Relaxed crystal structures

RbB2F7 (P1), relaxed in r2SCAN:
{"group": "P1", "cell": {"a": 4.891, "b": 5.076, "c": 6.631, "alpha": 71.55, "beta": 105.56, "gamma": 88.94}, "sites": [["Rb", "1a", 0, 0, 0], ["B", "1a", 0.5203, 0.411, 0.2561], ["B", "1a", 0.4913, 0.5459, 0.6315], ["F", "1a", 0.2314, 0.3956, 0.2081], ["F", "1a", 0.5812, 0.67, 1.1443], ["F", "1a", 0.3723, 0.3434, 0.7619], ["F", "1a", 0.6715, 0.1937, 0.2427], ["F", "1a", 0.3024, 0.7566, 0.4733], ["F", "1a", 0.6232, 0.3824, 0.5052], ["F", "1a", 0.7275, -0.3723, 0.7503]]}

RbB2F7 (Cm), relaxed in r2SCAN:
{"group": "Cm", "cell": {"a": 8.535, "b": 5.787, "c": 7.008, "beta": 112.39}, "sites": [["Rb", "2a", 0, 0, 0], ["B", "2a", 0.4359, 0, 0.3124], ["B", "2a", 0.5519, 0, 0.7437], ["F", "2a", 0.6038, 0, 0.355], ["F", "2a", 0.4144, 0, 0.5268], ["F", "2a", 0.4638, 0, 0.8717], ["F", "4b", 0.3524, 0.1967, 0.2189], ["F", "4b", 0.6449, 0.1976, 0.7617]]}
